Relaxed point defects in ZnZrN2 (Pna21)

Each is one defect in a periodic cell, named by the atoms that it adds and removes. Nearby atoms may have rearranged, and its site needn't be the most stable one. Unless it was free, the lattice is the bulk crystal's, which may come from another functional.

One N vacancy (N31Zn16Zr16, charge +3), loosely relaxed in r2SCAN+rVV10:
63
Lattice="0 0 10.3976 -6.0409 -6.8376 5.1988 6.0409 -6.8376 5.1988" pbc="T T T"
N 0.353 -2.528 2.029
Zr -0.589 -0.794 2.356
N -0.451 -0.746 4.456
N -3.351 -5.98 4.61
N 2.58 -6 4.598
N -0.422 -4.246 4.6
Zr 0.587 -5.966 5.146
Zn 0.481 -2.515 5.11
Zr -2.386 -4.266 5.207
Zr 3.599 -4.307 5.171
N -2.618 -7.717 7.205
N 3.486 -7.714 7.226
N 0.499 -6.045 7.239
N 0.408 -2.578 7.158
N 3.5 -4.281 7.271
N -2.505 -4.229 7.305
Zr -0.572 -7.759 7.724
Zr -3.659 -9.41 7.771
Zr 2.447 -9.42 7.783
Zn 2.485 -6.003 7.797
Zn -0.446 -4.312 7.766
Zn -3.14 -5.982 7.873
Zr -0.712 -1.062 7.907
Zr 0.657 -12.703 9.674
N -0.451 -11.016 9.834
N -3.534 -9.458 9.839
N -0.525 -7.643 9.801
N -3.544 -6.016 9.799
N 2.569 -6.01 9.815
N -0.45 -4.225 9.793
N 2.538 -9.439 9.862
N -0.47 -0.732 10.029
Zn -2.523 -7.746 10.349
Zn 3.566 -7.691 10.321
Zr 0.566 -5.952 10.334
Zr -2.452 -4.278 10.307
Zr 3.588 -4.325 10.348
Zn 0.507 -9.333 10.359
Zn 0.52 -2.563 10.401
N 0.398 -9.395 12.387
N -2.587 -7.724 12.381
N 3.444 -7.706 12.367
N 0.486 -5.994 12.425
N 3.476 -4.262 12.425
N -2.515 -4.249 12.387
Zr 2.385 -9.381 12.936
Zn -3.292 -5.984 12.941
Zr -3.648 -9.393 12.955
Zr -0.595 -7.673 12.962
Zn 2.492 -6.002 12.959
Zn -0.513 -4.282 12.972
Zn -0.701 -10.814 13.095
N -0.393 -11.203 14.999
N -3.535 -9.448 15.04
N 2.535 -9.402 15.013
N -0.487 -7.694 15.052
Zn 0.531 -9.411 15.563
Zn -2.506 -7.731 15.566
Zn 3.467 -7.687 15.587
Zr 0.578 -12.866 15.722
N 0.462 -9.468 17.595
N 0.445 -12.955 17.931
Zn -0.64 -11.024 18.157

One N vacancy (N31Zn16Zr16, charge -3), loosely relaxed in r2SCAN+rVV10:
63
Lattice="0 0 10.3976 -6.0409 -6.8376 5.1988 6.0409 -6.8376 5.1988" pbc="T T T"
N 0.411 -2.577 2.067
Zr -0.496 -0.704 2.509
N -3.477 -5.995 4.625
N 2.615 -5.933 4.628
N -0.465 -4.282 4.634
N -0.53 -0.841 4.735
Zr 0.594 -5.976 5.104
Zn 0.517 -2.549 5.116
Zr -2.451 -4.327 5.227
Zr 3.641 -4.28 5.324
N 0.501 -9.4 7.22
N -2.402 -7.712 7.232
N 3.477 -7.672 7.2
N 0.504 -6.003 7.186
N 0.421 -2.591 7.17
N -2.534 -4.259 7.296
N 3.362 -4.146 7.412
Zr -0.614 -0.837 7.551
Zr -3.597 -9.347 7.679
Zn -3.813 -6.207 7.706
Zr 2.504 -9.381 7.759
Zr -0.494 -7.704 7.846
Zn 2.502 -5.99 7.766
Zn -0.49 -4.288 7.766
N -0.534 -0.881 9.645
N -0.484 -11.091 9.751
N -3.48 -9.453 9.792
N -3.378 -5.986 9.802
N 2.555 -6.019 9.802
N -0.389 -4.263 9.809
N 2.526 -9.469 9.853
N -0.448 -7.652 9.951
Zr 3.604 -4.273 10.232
Zr 0.506 -12.867 10.32
Zn 3.525 -7.719 10.342
Zr -2.409 -4.279 10.3
Zn 0.512 -9.459 10.377
Zn -2.529 -7.714 10.365
Zn 0.447 -2.479 10.429
Zr 0.61 -5.941 10.454
N 3.506 -4.243 12.317
N 0.405 -9.505 12.409
N 3.365 -7.673 12.391
N -2.588 -7.649 12.408
N -2.514 -4.256 12.391
N 0.496 -6.012 12.528
Zn -0.409 -11.418 12.896
Zr -0.592 -7.762 12.913
Zr 2.403 -9.404 12.956
Zn -3.565 -5.94 12.963
Zn 2.559 -5.922 12.984
Zn -0.538 -4.246 12.999
Zr -3.688 -9.286 13.051
N -0.43 -11.033 14.998
N 2.529 -9.401 15.034
N -0.487 -7.678 14.984
N -3.556 -9.368 15.134
Zr 0.615 -12.77 15.405
Zn 0.52 -9.375 15.58
Zn -2.488 -7.656 15.607
Zn 3.587 -7.658 15.559
N 0.497 -12.825 17.583
Zn -0.52 -11.112 18.121

One N vacancy (N31Zn16Zr16, charge -1), loosely relaxed in r2SCAN+rVV10:
63
Lattice="0 0 10.3976 -6.0409 -6.8376 5.1988 6.0409 -6.8376 5.1988" pbc="T T T"
N 0.424 -2.582 2.031
Zr -0.542 -0.781 2.42
N -0.49 -0.806 4.486
N -3.456 -5.957 4.627
N 2.631 -5.94 4.615
N -0.435 -4.254 4.61
Zr 0.604 -5.967 5.086
Zn 0.506 -2.529 5.136
Zr -2.407 -4.311 5.245
Zr 3.664 -4.298 5.326
N 0.489 -9.419 7.172
N -2.467 -7.748 7.227
N 3.443 -7.715 7.218
N 0.495 -5.998 7.17
N 0.336 -2.498 7.198
N -2.537 -4.277 7.32
N 3.342 -4.161 7.409
Zr -3.589 -9.395 7.741
Zn -3.755 -6.167 7.714
Zr 2.47 -9.429 7.777
Zr -0.519 -7.714 7.774
Zn 2.482 -6.004 7.77
Zn -0.488 -4.285 7.76
Zr -0.626 -0.823 7.877
N -0.453 -11.046 9.722
N -3.458 -6.018 9.775
N 2.57 -6.022 9.804
N -0.409 -4.259 9.801
N -3.494 -9.471 9.852
N 2.557 -9.455 9.884
N -0.464 -7.639 9.877
N -0.476 -0.748 9.994
Zr 3.6 -4.269 10.196
Zr -2.438 -4.299 10.256
Zn 0.518 -9.396 10.36
Zn -2.517 -7.713 10.356
Zn 3.576 -7.695 10.357
Zr 0.604 -5.95 10.418
Zn 0.51 -2.547 10.41
Zr 0.566 -12.697 10.453
N 3.512 -4.242 12.293
N 0.406 -9.501 12.393
N 3.469 -7.668 12.402
N -2.583 -7.644 12.398
N -2.517 -4.263 12.354
N 0.51 -6.035 12.503
Zn -0.48 -11.38 12.869
Zr 2.416 -9.394 12.911
Zr -0.594 -7.764 12.927
Zr -3.705 -9.279 12.989
Zn -3.524 -5.949 12.987
Zn 2.567 -5.929 12.96
Zn -0.531 -4.273 12.97
N -0.406 -11.143 14.936
N 2.532 -9.405 14.987
N -0.488 -7.682 15
N -3.55 -9.359 15.061
Zr 0.595 -12.836 15.548
Zn 0.509 -9.416 15.529
Zn -2.505 -7.659 15.596
Zn 3.484 -7.68 15.593
N 0.484 -12.86 17.648
Zn -0.545 -11.095 18.111

One N vacancy (N31Zn16Zr16, charge +2, atomic moments summing to 0.5 μB), loosely relaxed in r2SCAN+rVV10:
63
Lattice="0 0 10.3976 -6.0409 -6.8376 5.1988 6.0409 -6.8376 5.1988" pbc="T T T"
N 0.386 -2.519 2.027
Zr -0.571 -0.78 2.421
N -0.459 -0.756 4.523
N -3.374 -5.977 4.608
N 2.584 -5.986 4.598
N -0.437 -4.244 4.597
Zr 0.584 -5.962 5.13
Zn 0.493 -2.53 5.121
Zr -2.401 -4.27 5.207
Zr 3.603 -4.298 5.192
N 0.465 -9.441 7.203
N -2.6 -7.701 7.213
N 3.493 -7.685 7.215
N 0.502 -6.031 7.219
N 0.418 -2.599 7.165
N 3.512 -4.257 7.289
N -2.522 -4.241 7.306
Zr -0.568 -7.733 7.733
Zr -3.635 -9.403 7.758
Zr 2.46 -9.396 7.761
Zn -3.315 -5.986 7.833
Zn 2.492 -5.991 7.783
Zn -0.463 -4.317 7.772
Zr -0.689 -1.027 7.838
Zr 0.622 -12.739 9.794
N -0.458 -11.022 9.812
N -3.524 -9.454 9.836
N 2.538 -9.437 9.847
N -0.513 -7.644 9.816
N -3.532 -6.017 9.81
N 2.569 -6.003 9.807
N -0.44 -4.248 9.802
N -0.503 -0.801 9.926
Zn -2.519 -7.732 10.349
Zn 3.548 -7.689 10.33
Zr -2.446 -4.287 10.303
Zr 3.599 -4.311 10.323
Zn 0.51 -9.349 10.36
Zr 0.575 -5.959 10.36
Zn 0.512 -2.562 10.393
N 0.397 -9.418 12.39
N -2.59 -7.706 12.384
N 3.423 -7.705 12.371
N 3.492 -4.257 12.401
N -2.516 -4.245 12.383
N 0.483 -6.005 12.451
Zr 2.382 -9.387 12.948
Zn -3.346 -5.973 12.948
Zn -0.594 -10.986 13.036
Zr -3.639 -9.383 12.962
Zr -0.602 -7.701 12.962
Zn 2.504 -5.987 12.96
Zn -0.512 -4.269 12.966
N -0.39 -11.181 15.015
N -3.532 -9.432 15.045
N 2.526 -9.41 15.026
N -0.493 -7.69 15.047
Zn 0.522 -9.407 15.566
Zn -2.51 -7.718 15.572
Zn 3.483 -7.688 15.573
Zr 0.584 -12.844 15.721
N 0.463 -12.925 17.931
Zn -0.606 -11.036 18.152

One N vacancy (N31Zn16Zr16, charge -2, atomic moments summing to 0.7 μB), relaxed in r2SCAN+rVV10:
63
Lattice="0 0 10.3976 -6.0409 -6.8376 5.1988 6.0409 -6.8376 5.1988" pbc="T T T"
N 0.458 -2.588 2.036
Zr -0.523 -0.756 2.374
N -0.503 -0.815 4.527
N -3.457 -5.971 4.622
N 2.622 -5.94 4.614
N -0.451 -4.257 4.613
Zr 0.601 -5.959 5.093
Zn 0.486 -2.515 5.12
Zr -2.423 -4.323 5.25
Zr 3.664 -4.311 5.351
N 0.495 -9.418 7.194
N -2.466 -7.735 7.238
N 3.43 -7.698 7.208
N 0.494 -5.992 7.174
N 0.35 -2.514 7.183
N -2.52 -4.258 7.328
N 3.342 -4.163 7.431
Zn -3.757 -6.135 7.73
Zr -3.576 -9.396 7.757
Zr 2.482 -9.414 7.786
Zr -0.516 -7.71 7.775
Zn 2.481 -6.005 7.777
Zn -0.479 -4.278 7.766
Zr -0.619 -0.814 7.808
N -0.472 -11.078 9.738
N -3.425 -6.012 9.793
N 2.56 -6.024 9.812
N -0.399 -4.275 9.806
N -3.484 -9.476 9.868
N 2.546 -9.465 9.891
N -0.456 -7.654 9.874
N -0.517 -0.823 9.887
Zr 3.589 -4.262 10.189
Zn 3.585 -7.702 10.346
Zr -2.432 -4.291 10.255
Zn 0.505 -9.428 10.365
Zn -2.508 -7.714 10.357
Zr 0.602 -5.964 10.434
Zn 0.501 -2.543 10.408
Zr 0.555 -12.768 10.461
N 3.515 -4.241 12.293
N 0.402 -9.476 12.4
N 3.446 -7.663 12.395
N -2.578 -7.635 12.397
N -2.512 -4.252 12.353
N 0.503 -6.03 12.518
Zn -0.416 -11.382 12.886
Zr 2.41 -9.385 12.915
Zr -3.7 -9.277 12.979
Zr -0.599 -7.754 12.951
Zn -3.541 -5.938 12.975
Zn 2.568 -5.922 12.965
Zn -0.535 -4.252 12.977
N -0.427 -11.105 14.953
N 2.516 -9.407 14.988
N -0.49 -7.677 15.025
N -3.551 -9.351 15.052
Zr 0.589 -12.827 15.479
Zn 0.512 -9.412 15.553
Zn -2.516 -7.661 15.606
Zn 3.499 -7.687 15.578
N 0.496 -12.846 17.59
Zn -0.53 -11.112 18.123

One Zn vacancy (N32Zn15Zr16, charge -2), loosely relaxed in r2SCAN+rVV10:
63
Lattice="0 0 10.3976 -6.0409 -6.8376 5.1988 6.0409 -6.8376 5.1988" pbc="T T T"
N 0.437 -2.573 2.018
Zr -0.606 -0.884 2.568
N -3.461 -6.004 4.58
N 2.583 -6.019 4.611
N -0.375 -4.293 4.597
N -0.469 -0.829 4.638
Zr 0.596 -6.012 5.152
Zr -2.374 -4.34 5.176
Zr 3.613 -4.304 5.156
Zn 0.515 -2.564 5.16
N 0.451 -9.396 7.223
N -2.573 -7.688 7.197
N 3.442 -7.717 7.202
N 0.498 -6.022 7.24
N 0.423 -2.567 7.198
N -2.515 -4.284 7.263
N 3.506 -4.257 7.254
Zr -3.605 -9.383 7.749
Zr 2.435 -9.415 7.849
Zr -0.587 -7.712 7.839
Zn -3.532 -5.994 7.771
Zn 2.514 -5.999 7.764
Zn -0.498 -4.289 7.77
Zr -0.584 -0.851 7.771
N -0.528 -11.257 9.762
N -3.518 -9.419 9.821
N -3.488 -5.976 9.798
N 2.609 -6.004 9.789
N -0.433 -4.211 9.801
N 2.768 -9.462 9.863
N -0.609 -7.461 9.859
N -0.489 -0.837 9.854
Zr -2.442 -4.269 10.305
Zr 3.611 -4.295 10.337
Zr 0.582 -12.788 10.374
Zn -2.543 -7.688 10.369
Zn 3.551 -7.697 10.376
Zr 0.59 -5.927 10.354
Zn 0.511 -2.537 10.377
N -2.626 -7.703 12.402
N 3.478 -7.644 12.407
N 0.519 -5.996 12.436
N -2.523 -4.252 12.394
N 3.51 -4.239 12.416
N 0.479 -12.861 12.471
N 0.431 -9.408 12.498
Zr 2.41 -9.379 12.841
Zn -0.497 -11.091 12.941
Zr -0.584 -7.73 12.862
Zr -3.621 -9.397 12.959
Zn -3.53 -5.974 12.955
Zn 2.518 -5.963 12.975
Zn -0.514 -4.29 12.96
N -0.446 -11.084 15.007
N -3.521 -9.428 15.042
N 2.522 -9.424 14.959
N -0.511 -7.666 14.982
Zr 0.575 -12.787 15.536
Zn 0.52 -9.371 15.547
Zn -2.497 -7.694 15.551
Zn 3.52 -7.729 15.555
N 0.499 -12.844 17.613
Zn -0.487 -11.087 18.19

One Zn vacancy (N32Zn15Zr16, charge -1, atomic moments summing to 0.7 μB), loosely relaxed in r2SCAN+rVV10:
63
Lattice="0 0 10.3976 -6.0409 -6.8376 5.1988 6.0409 -6.8376 5.1988" pbc="T T T"
N 0.438 -2.573 2.012
Zr -0.604 -0.886 2.561
N -3.454 -6.007 4.581
N 2.58 -6.018 4.611
N -0.376 -4.297 4.601
N -0.47 -0.831 4.634
Zr 3.613 -4.301 5.146
Zr 0.597 -6.012 5.158
Zr -2.377 -4.336 5.173
Zn 0.514 -2.564 5.158
N 0.443 -9.399 7.209
N -2.565 -7.682 7.197
N 3.436 -7.719 7.206
N 0.495 -6.031 7.248
N 3.498 -4.253 7.246
N 0.423 -2.568 7.198
N -2.502 -4.273 7.263
Zr -3.605 -9.378 7.745
Zr -0.589 -7.714 7.847
Zn -3.525 -5.989 7.77
Zn 2.514 -5.997 7.768
Zn -0.487 -4.29 7.772
Zr -0.573 -0.848 7.767
Zr 2.431 -9.404 7.863
N -0.515 -11.248 9.756
N -3.518 -9.419 9.82
N -3.47 -5.972 9.799
N 2.607 -5.999 9.795
N -0.433 -4.222 9.803
N 2.736 -9.455 9.887
N -0.592 -7.508 9.887
N -0.494 -0.838 9.853
Zr -2.435 -4.271 10.321
Zr 3.614 -4.292 10.342
Zr 0.589 -12.797 10.368
Zn -2.542 -7.692 10.366
Zn 3.555 -7.692 10.374
Zr 0.589 -5.935 10.361
Zn 0.509 -2.54 10.371
N -2.627 -7.684 12.401
N 3.482 -7.649 12.41
N 0.51 -5.989 12.44
N -2.525 -4.235 12.408
N 3.51 -4.24 12.42
N 0.488 -12.863 12.468
N 0.403 -9.437 12.507
Zn -0.526 -11.135 12.937
Zr 2.458 -9.379 12.851
Zr -0.616 -7.678 12.871
Zr -3.627 -9.388 12.952
Zn -3.535 -5.957 12.955
Zn 2.519 -5.963 12.976
Zn -0.513 -4.279 12.965
N 2.518 -9.42 14.947
N -0.437 -11.084 14.987
N -3.522 -9.432 15.036
N -0.517 -7.678 14.968
Zr 0.587 -12.796 15.528
Zn 0.522 -9.373 15.523
Zn -2.505 -7.701 15.555
Zn 3.521 -7.722 15.561
N 0.502 -12.838 17.603
Zn -0.492 -11.099 18.179

One Zr vacancy (N32Zn16Zr15, charge -4), loosely relaxed in r2SCAN+rVV10:
63
Lattice="0 0 10.3976 -6.0409 -6.8376 5.1988 6.0409 -6.8376 5.1988" pbc="T T T"
N 0.547 -2.611 2.008
Zr -0.503 -0.774 2.082
N -0.556 -0.923 4.383
N -0.422 -4.255 4.618
Zr 0.576 -5.966 5.13
Zr -2.463 -4.341 5.139
Zr 3.663 -4.375 5.202
Zn 0.395 -2.491 5.185
N 0.491 -9.398 7.201
N -2.557 -7.733 7.227
N 3.405 -7.646 7.2
N 0.483 -5.978 7.222
N -2.509 -4.265 7.263
N 3.528 -4.257 7.312
N 0.358 -2.464 7.262
Zr -0.56 -7.718 7.745
Zn -3.517 -5.989 7.713
Zr 2.466 -9.356 7.806
Zn 2.496 -5.98 7.802
Zn -0.504 -4.236 7.768
Zr -3.577 -9.416 7.881
Zr -0.535 -0.732 8.032
N -0.606 -10.903 9.698
N -0.483 -7.638 9.82
N -3.41 -6.038 9.833
N 2.556 -6.018 9.833
N -0.437 -4.298 9.812
N 2.506 -9.398 9.886
N -3.56 -9.487 9.982
N -0.592 -0.917 10.097
Zr -2.459 -4.309 10.324
Zr 3.561 -4.263 10.303
Zn 0.497 -9.468 10.358
Zn -2.494 -7.732 10.373
Zn 3.633 -7.702 10.352
Zr 0.576 -5.978 10.403
Zn 0.535 -2.576 10.355
N 0.451 -9.369 12.406
N -2.574 -7.687 12.391
N 3.56 -7.658 12.428
N -2.504 -4.191 12.398
N 3.461 -4.244 12.377
N 0.467 -6.025 12.488
N 0.545 -12.789 12.874
Zr -3.636 -9.37 12.855
Zr 2.474 -9.366 12.881
Zn 2.539 -5.978 12.941
Zn -0.471 -11.093 12.96
Zr -0.616 -7.719 13.017
Zn -3.66 -5.98 13.01
Zn -0.51 -4.227 12.992
N -3.537 -9.402 14.931
N -3.235 -5.999 14.916
N 2.476 -9.472 14.951
N 2.549 -6.047 14.962
N -0.502 -11.076 15.05
N -0.474 -7.706 15.082
Zr 0.524 -12.897 15.221
Zn 0.51 -9.438 15.576
Zn 3.443 -7.762 15.551
Zn -2.608 -7.693 15.579
N 0.488 -12.869 17.46
Zn -0.412 -11.198 18.176

One Zr vacancy (N32Zn16Zr15, charge -3, atomic moments summing to 0.7 μB), loosely relaxed in r2SCAN+rVV10:
63
Lattice="0 0 10.3976 -6.0409 -6.8376 5.1988 6.0409 -6.8376 5.1988" pbc="T T T"
N 0.537 -2.615 1.996
Zr -0.512 -0.772 2.077
N -0.543 -0.924 4.374
N -0.433 -4.258 4.612
Zr -2.473 -4.338 5.14
Zr 0.576 -5.95 5.151
Zr 3.644 -4.386 5.196
Zn 0.379 -2.497 5.187
N 0.479 -9.406 7.205
N -2.579 -7.73 7.223
N 3.401 -7.651 7.2
N 0.487 -5.97 7.235
N -2.516 -4.261 7.26
N 3.526 -4.289 7.259
N 0.378 -2.471 7.254
Zr -0.572 -7.711 7.706
Zn -3.529 -5.98 7.71
Zr 2.462 -9.359 7.806
Zn 2.498 -5.992 7.821
Zn -0.511 -4.228 7.774
Zr -3.595 -9.402 7.882
Zr -0.53 -0.74 8.019
N -0.48 -10.934 9.676
N -0.488 -7.674 9.79
N -3.411 -6.047 9.828
N -0.442 -4.306 9.815
N 2.519 -9.39 9.889
N 2.561 -6.004 9.853
N -3.521 -9.519 9.986
N -0.596 -0.895 10.088
Zr -2.464 -4.311 10.324
Zn 0.528 -2.571 10.345
Zn 0.533 -9.404 10.367
Zn -2.486 -7.722 10.389
Zn 3.65 -7.694 10.36
Zr 0.568 -5.996 10.388
Zr 3.563 -4.261 10.367
N 0.439 -9.365 12.405
N -2.568 -7.695 12.402
N 3.559 -7.652 12.435
N -2.515 -4.201 12.404
N 0.475 -6.031 12.478
N 3.509 -4.227 12.46
N 0.531 -12.779 12.866
Zr -3.625 -9.39 12.856
Zr 2.472 -9.362 12.88
Zn 2.534 -5.978 12.944
Zn -0.481 -11.086 12.967
Zr -0.611 -7.713 13.039
Zn -3.659 -5.984 13.002
Zn -0.518 -4.232 12.983
N -3.532 -9.423 14.937
N -3.296 -5.994 14.924
N -0.524 -11.067 15.043
N 2.466 -9.47 14.952
N 2.56 -6.028 14.978
N -0.485 -7.681 15.112
Zr 0.523 -12.896 15.206
Zn 0.505 -9.432 15.574
Zn 3.441 -7.769 15.552
Zn -2.637 -7.686 15.575
N 0.49 -12.876 17.442
Zn -0.384 -11.208 18.117

One interstitial N atom (N33Zn16Zr16, charge +1), loosely relaxed in r2SCAN+rVV10:
65
Lattice="0 0 10.3976 -6.0409 -6.8376 5.1988 6.0409 -6.8376 5.1988" pbc="T T T"
N 0.371 -2.49 2.032
Zr -0.651 -0.888 2.771
N 2.577 -5.998 4.635
N -0.436 -4.272 4.603
N -0.534 -0.828 4.95
Zr -2.448 -4.293 5.099
Zr 3.587 -4.28 5.145
Zr 0.581 -5.973 5.177
Zn 0.578 -2.625 5.162
N 0.417 -9.408 7.185
N 3.494 -7.671 7.204
N -2.59 -7.649 7.215
N -2.467 -4.208 7.196
N 0.501 -2.67 7.17
N 0.496 -6.042 7.264
N 3.495 -4.235 7.254
Zr -0.644 -0.978 7.427
Zr -3.635 -9.367 7.691
Zr 2.419 -9.368 7.703
Zr -0.588 -7.727 7.782
Zn 2.512 -5.986 7.75
Zn -0.472 -4.299 7.777
Zn -3.18 -5.9 7.902
N -0.542 -0.92 9.53
N -0.482 -11.077 9.761
N -3.511 -9.417 9.765
N 2.491 -9.441 9.776
N 2.579 -6.012 9.782
N -0.417 -4.246 9.805
N -0.49 -7.675 9.859
N -3.378 -5.997 9.894
Zr 0.586 -5.958 10.333
Zn 0.498 -9.422 10.355
Zn -2.494 -7.751 10.386
Zn 3.379 -7.735 10.402
Zr -2.379 -4.268 10.416
Zr 3.581 -4.329 10.387
Zn 0.436 -2.488 10.365
N 0.291 -13.113 11.919
N 0.431 -9.401 12.384
N -2.563 -7.734 12.413
N 3.326 -7.728 12.417
N 0.491 -5.966 12.415
N 3.474 -4.273 12.448
N -2.497 -4.226 12.487
Zr -0.569 -7.672 12.933
Zn -3.389 -5.993 12.893
Zr -3.622 -9.386 13.043
Zr 2.401 -9.435 13.014
Zn 2.481 -5.995 13.007
Zn -0.475 -4.261 12.978
N 0.698 -12.738 13.054
Zn -0.684 -10.825 13.085
N -0.452 -11.091 15.036
N -0.496 -7.663 15.016
N -3.434 -6.018 14.96
N -3.537 -9.444 15.14
N 2.522 -9.445 15.103
Zn 3.614 -7.686 15.526
Zr 0.625 -12.782 15.56
Zn 0.507 -9.361 15.567
Zn -2.508 -7.691 15.578
N 0.523 -12.83 17.723
Zn -0.581 -11.045 18.102
Zr 0.548 -12.852 20.079

One interstitial N atom (N33Zn16Zr16, charge +3), loosely relaxed in r2SCAN+rVV10:
65
Lattice="0 0 10.3976 -6.0409 -6.8376 5.1988 6.0409 -6.8376 5.1988" pbc="T T T"
N 0.351 -2.47 2.021
Zr -0.707 -0.97 2.802
N -3.442 -6.03 4.594
N 2.563 -6.006 4.64
N -0.434 -4.272 4.601
N -0.495 -0.78 4.9
Zr -2.447 -4.283 5.091
Zr 3.575 -4.284 5.144
Zr 0.569 -5.986 5.191
Zn 0.598 -2.64 5.154
N -2.567 -7.677 7.218
N 3.514 -7.675 7.188
N -2.487 -4.203 7.192
N 3.451 -4.225 7.248
N 0.471 -2.681 7.155
N 0.491 -6.079 7.287
Zr -0.679 -1.011 7.422
Zr -3.642 -9.372 7.689
Zr 2.409 -9.38 7.685
Zr -0.575 -7.774 7.812
Zn 2.502 -5.98 7.755
Zn -0.473 -4.316 7.771
Zn -2.952 -5.927 7.937
N -0.556 -0.918 9.541
N -0.47 -11.095 9.8
N -3.512 -9.422 9.754
N 2.496 -9.437 9.752
N 2.592 -6.013 9.776
N -0.423 -4.241 9.792
N -0.498 -7.678 9.893
N -3.398 -5.989 9.865
Zr 0.592 -5.952 10.313
Zn 0.513 -9.426 10.368
Zn -2.509 -7.766 10.379
Zn 3.339 -7.731 10.393
Zr -2.368 -4.266 10.426
Zr 3.584 -4.344 10.41
Zn 0.435 -2.502 10.353
N 0.52 -12.917 11.866
N 0.425 -9.407 12.392
N -2.59 -7.736 12.405
N 3.314 -7.741 12.397
N 0.499 -5.958 12.393
N 3.467 -4.285 12.477
N -2.49 -4.231 12.501
Zr -0.571 -7.654 12.902
Zn -3.335 -5.991 12.915
N 0.669 -12.688 12.997
Zr 2.387 -9.436 13.039
Zn 2.464 -6.006 13.009
Zn -0.464 -4.283 12.978
Zn -0.807 -10.684 13.13
Zr -3.657 -9.381 13.067
N -0.445 -11.093 15.023
N -0.498 -7.665 14.989
N 2.521 -9.452 15.128
N -3.542 -9.461 15.167
Zn 3.58 -7.694 15.504
Zr 0.652 -12.723 15.635
Zn 0.495 -9.344 15.564
Zn -2.49 -7.71 15.579
N 0.412 -9.454 17.581
N 0.509 -12.853 17.754
Zn -0.62 -11.038 18.127
Zr 0.549 -12.858 19.956

One interstitial N atom (N33Zn16Zr16, charge -3), loosely relaxed in r2SCAN+rVV10:
65
Lattice="0 0 10.3976 -6.0409 -6.8376 5.1988 6.0409 -6.8376 5.1988" pbc="T T T"
N 0.497 -2.647 2.034
Zr -0.674 -1.019 2.554
N 2.586 -5.99 4.601
N -0.516 -4.279 4.629
N -0.543 -0.964 4.62
Zr -2.642 -4.279 4.836
Zr 0.562 -5.939 5.113
Zr 3.645 -4.308 5.099
Zn 0.506 -2.628 5.163
N -3.729 -4.435 6.512
N 3.412 -7.674 7.138
N -2.621 -7.623 7.169
N 0.553 -6.02 7.194
N 3.528 -4.285 7.169
N 0.654 -2.587 7.169
Zr 2.349 -9.409 7.404
Zr -3.578 -9.371 7.742
Zr -0.609 -7.693 7.695
Zn 2.556 -5.99 7.756
Zn -3.566 -5.928 7.761
Zr -0.669 -1.111 7.832
Zn -0.159 -4.312 7.929
N -1.823 -3.383 8.203
N 2.421 -9.34 9.501
N -0.393 -11.182 9.795
N -3.484 -9.432 9.803
N -0.506 -7.692 9.757
N 2.662 -6.034 9.781
N -3.417 -5.932 9.756
N -0.443 -0.821 9.904
N -0.113 -4.39 10.056
Zr -2.268 -4.223 10.12
Zn 3.492 -7.814 10.324
Zn -2.481 -7.672 10.3
Zn 0.545 -9.437 10.353
Zr 3.612 -4.335 10.41
Zn 0.596 -2.547 10.399
Zr 0.706 -6.133 10.459
Zr 0.727 -12.714 10.566
N -2.561 -7.668 12.301
N 0.294 -9.37 12.398
N 3.389 -7.703 12.357
N -2.494 -4.25 12.366
N 3.514 -4.272 12.488
N 0.526 -6.067 12.555
N 0.336 -12.981 12.666
Zn -3.632 -6.002 12.744
Zr -3.484 -9.376 12.949
Zn -0.518 -4.33 12.927
Zn -0.522 -11.124 12.955
Zr 2.424 -9.457 13.007
Zr -0.627 -7.707 13.019
Zn 2.545 -6.014 12.981
N -3.536 -6.096 14.726
N -0.484 -11.152 14.99
N -3.436 -9.445 15.054
N -0.546 -7.648 15.107
N 2.355 -9.422 15.224
Zr 0.553 -12.895 15.409
Zn 3.538 -7.701 15.531
Zn -2.564 -7.649 15.538
Zn 0.367 -9.425 15.562
N 0.381 -13.004 17.472
N 0.257 -9.472 17.592
Zn -0.466 -11.277 18.154

One interstitial N atom (N33Zn16Zr16, charge +2, atomic moments summing to 0.7 μB), loosely relaxed in r2SCAN+rVV10:
65
Lattice="0 0 10.3976 -6.0409 -6.8376 5.1988 6.0409 -6.8376 5.1988" pbc="T T T"
N 0.353 -2.477 2.029
Zr -0.673 -0.923 2.778
N -3.442 -6.023 4.579
N 2.568 -6.004 4.639
N -0.438 -4.276 4.602
N -0.508 -0.798 4.899
Zr -2.45 -4.291 5.096
Zr 3.576 -4.281 5.144
Zr 0.572 -5.984 5.183
Zn 0.588 -2.637 5.15
N 0.42 -9.433 7.181
N -2.579 -7.671 7.215
N 3.517 -7.678 7.196
N -2.478 -4.21 7.195
N 0.484 -2.678 7.153
N 0.494 -6.063 7.276
N 3.466 -4.234 7.253
Zr -0.661 -1.002 7.434
Zr -3.636 -9.379 7.678
Zr 2.415 -9.377 7.696
Zr -0.582 -7.754 7.794
Zn 2.507 -5.99 7.753
Zn -0.472 -4.308 7.776
Zn -3.053 -5.924 7.922
N -0.541 -0.912 9.538
N -3.514 -9.419 9.749
N -0.485 -11.082 9.777
N 2.49 -9.441 9.766
N 2.583 -6.014 9.778
N -0.419 -4.24 9.8
N -0.496 -7.677 9.872
N -3.383 -5.987 9.883
Zr 0.587 -5.955 10.322
Zn 0.5 -9.425 10.364
Zn -2.502 -7.761 10.388
Zn 3.359 -7.732 10.395
Zr -2.375 -4.259 10.422
Zr 3.58 -4.337 10.396
Zn 0.436 -2.49 10.36
N 0.386 -12.986 11.918
N 0.423 -9.408 12.391
N -2.577 -7.74 12.412
N 3.322 -7.744 12.404
N 0.495 -5.961 12.404
N 3.47 -4.288 12.456
N -2.493 -4.229 12.495
Zr -0.572 -7.664 12.915
Zn -3.35 -5.993 12.915
N 0.719 -12.683 13.032
Zr 2.39 -9.443 13.024
Zn 2.474 -6.009 13.009
Zn -0.469 -4.273 12.98
Zn -0.764 -10.744 13.117
Zr -3.644 -9.384 13.055
N -0.442 -11.101 15.029
N -0.499 -7.668 15
N 2.524 -9.442 15.111
N -3.543 -9.453 15.154
Zn 3.602 -7.688 15.51
Zr 0.65 -12.747 15.623
Zn 0.504 -9.353 15.564
Zn -2.504 -7.698 15.576
N 0.518 -12.839 17.745
Zn -0.609 -11.033 18.117
Zr 0.548 -12.846 20.003
